Relaxed structures: P63/mmc Re(0001) on P63/mmc Co(0001)

3 cells of Re(0001) on 4 of Co(0001), with [01-10] along [11-20]; the film is strained by +3.5% and +3.5% in the plane and −2.2% along its normal. The learned potential PET-MAD placed the film on the substrate, for up to three pairs of terminations. DFT then relaxed up to 6 Å on each side of the interface, with the rest of the substrate held and the rest of the film rigid, and the same atoms of each slab alone.

The interface (Co24Re18), relaxed in r2SCAN+rVV10:
42
Lattice="4.9325 0 0 -2.4663 4.2717 0 0 0 36" pbc="T T F"
Co 0 1.424 6.562
Co 2.466 1.424 6.562
Co -1.233 3.56 6.562
Co 1.233 3.56 6.562
Co 1.233 0.712 8.563
Co 3.699 0.712 8.563
Co 0 2.848 8.563
Co 2.466 2.848 8.563
Co 0 1.424 10.564
Co 2.466 1.424 10.564
Co -1.233 3.56 10.564
Co 1.233 3.56 10.564
Co 1.232 0.71 12.527
Co 3.708 0.709 12.531
Co 2.477 2.836 12.528
Co 0.014 2.852 12.528
Co 2.432 1.386 14.581
Co -0.028 1.472 14.582
Co -1.239 3.564 14.592
Co 1.277 3.56 14.579
Co 3.699 0.717 16.538
Co 1.084 0.711 16.565
Co 2.542 2.724 16.564
Co 0.073 2.986 16.564
Re 2.144 0.732 18.764
Re -0.432 2.084 18.771
Re 2.031 3.641 18.766
Re 0.455 0.726 20.859
Re 2.881 2.177 20.861
Re 0.414 3.558 20.856
Re 2.081 0.734 23.12
Re -0.398 2.15 23.116
Re 2.069 3.588 23.121
Re 0.428 0.736 25.221
Re 2.894 2.16 25.221
Re 0.428 3.584 25.221
Re 2.071 0.739 27.448
Re -0.395 2.163 27.448
Re 2.071 3.587 27.448
Re 0.424 0.741 29.479
Re 2.89 2.165 29.479
Re 0.424 3.589 29.479

The strained slab of P63/mmc Re(0001) alone (Re18), relaxed in r2SCAN+rVV10:
18
Lattice="4.9325 0 0 -2.4663 4.2717 0 0 0 24" pbc="T T F"
Re 2.093 0.769 6.672
Re -0.373 2.193 6.672
Re 2.093 3.617 6.672
Re 0.456 0.78 8.698
Re 2.922 2.204 8.698
Re 0.456 3.628 8.698
Re 2.071 0.73 10.976
Re -0.395 2.154 10.976
Re 2.071 3.578 10.976
Re 0.43 0.735 13.067
Re 2.896 2.159 13.067
Re 0.43 3.583 13.067
Re 2.073 0.738 15.294
Re -0.393 2.162 15.294
Re 2.073 3.586 15.294
Re 0.426 0.74 17.325
Re 2.892 2.164 17.325
Re 0.426 3.588 17.325
